Relaxed structures from a DFT study of Mg at the (11-21)[1-100] symmetric tilt grain boundary in hcp Ru

They can include metastable forms and reference structures, such as a clean host or a free molecule. Learned potentials proposed many of the starting structures, and made any amorphous part.

A slab (MgRu159, net moment 1.1 μB), relaxed in r2SCAN with the first 28 atoms held:
160
Lattice="9.3673 0 0 -4.6836 8.9433 0 0 0 37.85" pbc="T T F"
Ru 1.324 0.808 16.659
Ru 6.008 0.808 16.659
Ru -1.018 5.279 16.659
Ru 3.666 5.279 16.659
Ru -0.171 2.824 17.26
Ru 4.512 2.824 17.26
Ru -2.513 7.295 17.26
Ru 2.17 7.295 17.26
Ru 3.639 0.375 17.881
Ru 8.323 0.375 17.881
Ru 1.298 4.847 17.881
Ru 5.981 4.847 17.881
Ru 2.342 2.521 18.608
Ru 7.025 2.521 18.608
Ru 0 6.993 18.608
Ru 4.683 6.993 18.608
Ru 1.017 0.392 19.326
Ru 5.701 0.392 19.326
Ru -1.324 4.863 19.326
Ru 3.359 4.863 19.326
Ru 0.151 2.844 19.934
Ru 4.834 2.844 19.934
Ru -2.191 7.316 19.934
Ru 2.492 7.316 19.934
Ru 3.34 0.829 20.549
Ru 8.024 0.829 20.549
Ru 0.998 5.301 20.549
Ru 5.682 5.301 20.549
Ru 1.372 4.048 6.491
Ru 6.055 4.048 6.491
Ru -0.971 8.52 6.491
Ru 3.713 8.52 6.491
Ru 2.156 1.631 7.057
Ru 6.84 1.631 7.057
Ru -0.186 6.103 7.057
Ru 4.498 6.103 7.057
Ru -0.954 3.68 7.615
Ru 3.73 3.68 7.615
Ru -3.296 8.151 7.615
Ru 1.388 8.152 7.615
Ru -0.177 1.22 8.223
Ru 4.507 1.22 8.223
Ru -2.519 5.691 8.223
Ru 2.165 5.691 8.223
Ru 1.351 3.26 8.921
Ru 6.035 3.26 8.921
Ru -0.991 7.732 8.921
Ru 3.693 7.732 8.921
Ru 2.139 0.818 9.547
Ru 6.823 0.818 9.547
Ru -0.203 5.289 9.547
Ru 4.481 5.289 9.547
Ru -0.976 2.84 10.2
Ru 3.707 2.84 10.2
Ru -3.318 7.312 10.2
Ru 1.366 7.311 10.2
Ru -0.197 0.406 10.841
Ru 4.487 0.406 10.841
Ru -2.539 4.878 10.841
Ru 2.145 4.878 10.841
Ru 1.364 2.434 11.499
Ru 6.047 2.434 11.499
Ru -0.978 6.906 11.499
Ru 3.706 6.906 11.499
Ru -0.194 4.467 12.131
Ru 4.49 4.467 12.131
Ru -2.536 8.939 12.131
Ru 2.148 8.939 12.131
Ru -0.981 2.031 12.766
Ru 3.703 2.031 12.767
Ru -3.322 6.503 12.767
Ru 1.361 6.503 12.766
Ru 2.146 4.063 13.412
Ru 6.83 4.063 13.412
Ru -0.196 8.534 13.412
Ru 4.488 8.534 13.412
Ru 1.364 1.619 14.065
Ru 6.048 1.619 14.066
Ru -0.978 6.091 14.065
Ru 3.706 6.091 14.066
Ru -0.199 3.651 14.716
Ru 4.485 3.651 14.716
Ru -2.541 8.122 14.716
Ru 2.143 8.122 14.716
Ru 3.701 1.198 15.354
Ru 8.385 1.198 15.355
Ru 1.359 5.67 15.354
Ru 6.043 5.67 15.354
Ru 2.178 3.227 15.995
Ru 6.861 3.226 15.995
Ru -0.164 7.698 15.995
Ru 4.519 7.698 15.995
Ru 2.49 3.248 21.211
Ru 7.174 3.248 21.212
Ru 0.148 7.719 21.212
Ru 4.831 7.718 21.211
Ru 5.645 1.221 21.85
Ru 3.302 5.693 21.849
Ru 0.961 1.222 21.852
Ru -1.381 5.693 21.85
Ru 0.177 3.671 22.487
Ru 4.861 3.671 22.486
Ru -2.164 8.145 22.489
Ru 2.52 8.145 22.489
Ru 3.299 1.641 23.141
Ru 7.983 1.639 23.144
Ru 0.958 6.113 23.14
Ru 5.64 6.113 23.142
Ru 2.517 4.081 23.789
Ru 7.201 4.08 23.787
Ru 0.174 8.552 23.791
Ru 4.858 8.556 23.791
Ru 0.957 2.05 24.435
Ru 5.641 2.052 24.433
Ru -1.384 6.523 24.434
Ru 3.301 6.525 24.436
Ru 2.519 0.02 25.075
Ru 7.197 0.02 25.074
Ru 0.173 4.491 25.074
Ru 4.856 4.49 25.071
Ru 3.299 2.451 25.716
Ru 7.984 2.454 25.717
Ru 0.958 6.929 25.714
Ru 5.642 6.934 25.712
Ru 4.861 0.424 26.349
Ru 0.181 0.433 26.377
Ru -2.166 4.89 26.352
Ru 2.515 4.894 26.351
Ru 0.954 2.875 27.016
Ru 5.637 2.869 27.008
Ru -1.383 7.329 27.009
Ru 3.298 7.342 27.006
Ru 0.175 5.304 27.646
Ru 4.858 5.3 27.643
Ru 2.519 0.838 27.66
Ru 7.203 0.831 27.655
Ru -1.38 3.268 28.301
Ru 3.3 3.284 28.298
Ru -3.737 7.747 28.304
Ru 0.954 7.745 28.311
Ru 0.157 1.236 28.93
Ru -2.188 5.723 28.91
Ru 2.507 5.725 28.924
Ru 4.841 1.247 28.954
Ru 0.973 3.707 29.606
Ru 5.649 3.686 29.608
Ru -1.355 8.134 29.615
Ru 3.315 8.161 29.615
Ru 2.571 1.662 30.205
Ru 7.177 1.666 30.192
Ru 0.191 6.114 30.247
Ru 4.873 6.111 30.217
Ru -1.41 4.129 30.766
Ru 3.289 4.096 30.788
Ru -3.685 8.489 30.787
Ru 0.961 8.541 30.81
Ru 4.87 2.051 31.368
Ru -2.145 6.516 31.361
Ru 2.536 6.517 31.365
Mg 0.199 2.058 31.656

A slab (MgRu160, net moment 0.5 μB), relaxed in r2SCAN with the first 28 atoms held:
161
Lattice="9.3673 0 0 -4.6836 8.9433 0 0 0 37.85" pbc="T T F"
Ru 1.324 0.808 16.659
Ru 6.008 0.808 16.659
Ru -1.018 5.279 16.659
Ru 3.666 5.279 16.659
Ru -0.171 2.824 17.26
Ru 4.512 2.824 17.26
Ru -2.513 7.295 17.26
Ru 2.17 7.295 17.26
Ru 3.639 0.375 17.881
Ru 8.323 0.375 17.881
Ru 1.298 4.847 17.881
Ru 5.981 4.847 17.881
Ru 2.342 2.521 18.608
Ru 7.025 2.521 18.608
Ru 0 6.993 18.608
Ru 4.683 6.993 18.608
Ru 1.017 0.392 19.326
Ru 5.701 0.392 19.326
Ru -1.324 4.863 19.326
Ru 3.359 4.863 19.326
Ru 0.151 2.844 19.934
Ru 4.834 2.844 19.934
Ru -2.191 7.316 19.934
Ru 2.492 7.316 19.934
Ru 3.34 0.829 20.549
Ru 8.024 0.829 20.549
Ru 0.998 5.301 20.549
Ru 5.682 5.301 20.549
Mg -0.22 2.048 5.543
Ru 6.036 4.024 6.477
Ru 1.404 4.101 6.474
Ru -0.958 8.53 6.491
Ru 3.683 8.475 6.477
Ru 2.155 1.64 7.025
Ru 6.811 1.615 7.035
Ru -0.179 6.101 7.05
Ru 4.489 6.104 7.061
Ru -0.969 3.702 7.62
Ru 3.72 3.667 7.604
Ru 1.377 8.138 7.61
Ru -3.295 8.151 7.62
Ru -0.189 1.194 8.236
Ru 4.509 1.213 8.245
Ru -2.53 5.688 8.21
Ru 2.184 5.716 8.265
Ru 1.349 3.259 8.902
Ru 6.045 3.257 8.912
Ru -1 7.729 8.918
Ru 3.7 7.722 8.939
Ru 2.137 0.816 9.54
Ru 6.827 0.818 9.547
Ru -0.199 5.296 9.554
Ru 4.491 5.282 9.552
Ru -0.97 2.843 10.194
Ru 3.703 2.836 10.198
Ru -3.316 7.311 10.194
Ru 1.361 7.311 10.204
Ru -0.198 0.412 10.838
Ru 4.484 0.405 10.842
Ru -2.536 4.877 10.839
Ru 2.144 4.875 10.838
Ru 1.364 2.437 11.493
Ru 6.047 2.434 11.495
Ru -0.979 6.906 11.502
Ru 3.705 6.907 11.5
Ru -0.193 4.468 12.131
Ru 4.489 4.466 12.13
Ru -2.535 8.942 12.129
Ru 2.147 8.939 12.132
Ru -0.982 2.03 12.768
Ru 3.705 2.03 12.767
Ru -3.323 6.502 12.767
Ru 1.362 6.502 12.769
Ru 2.147 4.061 13.413
Ru 6.829 4.062 13.41
Ru -0.195 8.534 13.415
Ru 4.489 8.534 13.413
Ru 1.363 1.62 14.064
Ru 6.047 1.62 14.065
Ru -0.978 6.09 14.065
Ru 3.706 6.091 14.065
Ru -0.199 3.65 14.715
Ru 4.485 3.65 14.715
Ru -2.542 8.123 14.714
Ru 2.143 8.122 14.716
Ru 3.701 1.198 15.354
Ru 8.385 1.198 15.353
Ru 1.359 5.67 15.353
Ru 6.043 5.67 15.354
Ru 2.177 3.226 15.994
Ru 6.862 3.226 15.996
Ru -0.165 7.698 15.995
Ru 4.519 7.698 15.995
Ru 2.49 3.248 21.213
Ru 7.174 3.248 21.212
Ru 0.148 7.72 21.213
Ru 4.832 7.719 21.213
Ru -1.38 5.693 21.85
Ru 3.303 5.693 21.85
Ru 0.961 1.222 21.85
Ru 5.645 1.221 21.85
Ru 0.177 3.672 22.487
Ru 4.861 3.672 22.487
Ru -2.165 8.143 22.487
Ru 2.519 8.143 22.487
Ru 3.298 1.64 23.141
Ru 7.982 1.64 23.141
Ru 0.957 6.112 23.141
Ru 5.64 6.111 23.141
Ru 2.517 4.081 23.789
Ru 7.201 4.081 23.789
Ru 0.175 8.552 23.789
Ru 4.859 8.552 23.789
Ru 0.957 2.053 24.435
Ru 5.641 2.053 24.435
Ru -1.385 6.524 24.435
Ru 3.299 6.524 24.435
Ru 2.515 0.02 25.076
Ru 7.198 0.02 25.076
Ru 0.173 4.492 25.076
Ru 4.857 4.492 25.076
Ru 3.3 2.455 25.716
Ru 7.984 2.456 25.716
Ru 0.958 6.927 25.716
Ru 5.642 6.927 25.716
Ru 0.177 0.423 26.352
Ru 4.86 0.423 26.352
Ru -2.165 4.895 26.352
Ru 2.518 4.895 26.352
Ru 0.956 2.869 27.009
Ru 5.639 2.869 27.009
Ru -1.386 7.34 27.009
Ru 3.298 7.34 27.009
Ru 2.519 0.831 27.65
Ru 7.203 0.831 27.65
Ru 0.178 5.302 27.65
Ru 4.861 5.302 27.65
Ru -1.39 3.28 28.303
Ru 3.294 3.28 28.303
Ru -3.732 7.751 28.303
Ru 0.952 7.751 28.303
Ru 0.162 1.25 28.927
Ru 4.846 1.25 28.927
Ru -2.179 5.722 28.927
Ru 2.504 5.722 28.927
Ru 0.976 3.681 29.625
Ru 5.66 3.681 29.625
Ru -1.366 8.153 29.625
Ru 3.318 8.153 29.625
Ru 2.541 1.669 30.234
Ru 7.225 1.669 30.234
Ru 0.2 6.141 30.234
Ru 4.883 6.141 30.234
Ru -1.375 4.093 30.792
Ru 3.309 4.093 30.792
Ru -3.717 8.565 30.792
Ru 0.967 8.565 30.792
Ru 0.183 2.039 31.358
Ru 4.867 2.039 31.358
Ru -2.159 6.51 31.358
Ru 2.525 6.511 31.358

A slab (MgRu159, net moment 0.6 μB), relaxed in r2SCAN with the first 28 atoms held:
160
Lattice="9.3673 0 0 -4.6836 8.9433 0 0 0 37.85" pbc="T T F"
Ru 1.324 0.808 16.659
Ru 6.008 0.808 16.659
Ru -1.018 5.279 16.659
Ru 3.666 5.279 16.659
Ru -0.171 2.824 17.26
Ru 4.512 2.824 17.26
Ru -2.513 7.295 17.26
Ru 2.17 7.295 17.26
Ru 3.639 0.375 17.881
Ru 8.323 0.375 17.881
Ru 1.298 4.847 17.881
Ru 5.981 4.847 17.881
Ru 2.342 2.521 18.608
Ru 7.025 2.521 18.608
Ru 0 6.993 18.608
Ru 4.683 6.993 18.608
Ru 1.017 0.392 19.326
Ru 5.701 0.392 19.326
Ru -1.324 4.863 19.326
Ru 3.359 4.863 19.326
Ru 0.151 2.844 19.934
Ru 4.834 2.844 19.934
Ru -2.191 7.316 19.934
Ru 2.492 7.316 19.934
Ru 3.34 0.829 20.549
Ru 8.024 0.829 20.549
Ru 0.998 5.301 20.549
Ru 5.682 5.301 20.549
Ru 1.373 4.049 6.486
Ru 6.012 4.23 6.48
Ru 3.613 8.354 6.5
Ru -0.952 8.521 6.496
Mg 6.772 1.658 6.66
Ru 2.155 1.627 7.034
Ru -0.185 6.114 7.065
Ru 4.484 6.112 7.077
Ru -0.947 3.712 7.64
Ru 3.737 3.69 7.626
Ru 1.443 8.109 7.551
Ru -3.287 8.154 7.613
Ru 4.477 1.2 8.242
Ru 2.166 5.679 8.241
Ru -0.183 1.191 8.25
Ru -2.507 5.692 8.265
Ru 1.339 3.254 8.915
Ru 6.049 3.261 8.868
Ru -0.995 7.72 8.937
Ru 3.712 7.725 8.966
Ru 2.141 0.816 9.516
Ru 6.836 0.81 9.544
Ru -0.194 5.296 9.563
Ru 4.496 5.277 9.567
Ru -0.978 2.83 10.181
Ru 3.705 2.842 10.199
Ru -3.318 7.311 10.202
Ru 1.361 7.312 10.209
Ru -0.195 0.418 10.845
Ru 4.482 0.409 10.835
Ru -2.534 4.872 10.845
Ru 2.146 4.872 10.84
Ru 1.368 2.438 11.493
Ru 6.042 2.437 11.486
Ru -0.979 6.9 11.504
Ru 3.707 6.906 11.506
Ru 2.147 0 12.135
Ru 6.829 0.006 12.11
Ru -0.195 4.462 12.129
Ru 4.491 4.463 12.133
Ru -0.979 2.033 12.768
Ru 3.704 2.028 12.765
Ru -3.324 6.504 12.771
Ru 1.361 6.505 12.765
Ru 2.147 4.062 13.415
Ru 6.829 4.06 13.411
Ru -0.197 8.535 13.413
Ru 4.49 8.536 13.415
Ru 1.363 1.621 14.067
Ru 6.048 1.619 14.06
Ru -0.977 6.089 14.065
Ru 3.705 6.091 14.068
Ru -0.199 3.65 14.716
Ru 4.486 3.651 14.715
Ru -2.541 8.121 14.715
Ru 2.142 8.124 14.712
Ru 3.702 1.199 15.354
Ru 8.385 1.198 15.351
Ru 1.359 5.671 15.354
Ru 6.042 5.67 15.355
Ru 2.178 3.226 15.996
Ru 6.861 3.225 15.995
Ru -0.165 7.699 15.992
Ru 4.519 7.699 15.994
Ru 2.49 3.248 21.213
Ru 7.174 3.248 21.212
Ru 0.148 7.72 21.213
Ru 4.832 7.719 21.213
Ru 0.962 1.221 21.85
Ru 5.645 1.222 21.85
Ru -1.38 5.693 21.85
Ru 3.304 5.693 21.85
Ru 0.177 3.672 22.487
Ru 4.861 3.672 22.487
Ru -2.165 8.143 22.487
Ru 2.519 8.143 22.487
Ru 3.298 1.64 23.141
Ru 7.982 1.64 23.141
Ru 0.957 6.111 23.141
Ru 5.64 6.111 23.141
Ru 2.517 4.081 23.789
Ru 7.201 4.081 23.789
Ru 0.176 8.552 23.789
Ru 4.859 8.552 23.789
Ru 0.957 2.053 24.435
Ru 5.641 2.053 24.435
Ru -1.384 6.524 24.435
Ru 3.299 6.524 24.435
Ru 2.515 0.02 25.076
Ru 7.198 0.02 25.076
Ru 0.173 4.492 25.076
Ru 4.857 4.492 25.076
Ru 3.3 2.455 25.716
Ru 7.984 2.455 25.716
Ru 0.958 6.927 25.716
Ru 5.642 6.927 25.716
Ru 0.177 0.423 26.352
Ru 4.86 0.423 26.352
Ru -2.165 4.895 26.352
Ru 2.518 4.895 26.352
Ru 0.956 2.869 27.009
Ru 5.639 2.869 27.009
Ru -1.386 7.34 27.009
Ru 3.298 7.34 27.009
Ru 2.519 0.83 27.65
Ru 7.203 0.83 27.65
Ru 0.178 5.302 27.65
Ru 4.861 5.302 27.65
Ru -1.39 3.28 28.303
Ru 3.294 3.28 28.303
Ru -3.732 7.751 28.303
Ru 0.952 7.751 28.303
Ru 0.162 1.25 28.927
Ru 4.846 1.25 28.927
Ru -2.179 5.722 28.927
Ru 2.504 5.722 28.927
Ru 0.976 3.681 29.626
Ru 5.659 3.681 29.626
Ru -1.366 8.153 29.626
Ru 3.317 8.153 29.626
Ru 2.541 1.669 30.234
Ru 7.225 1.669 30.234
Ru 0.2 6.141 30.234
Ru 4.883 6.141 30.234
Ru -1.375 4.093 30.792
Ru 3.309 4.093 30.792
Ru -3.717 8.565 30.792
Ru 0.967 8.565 30.792
Ru 0.184 2.038 31.358
Ru 4.867 2.038 31.358
Ru -2.158 6.51 31.358
Ru 2.525 6.51 31.358
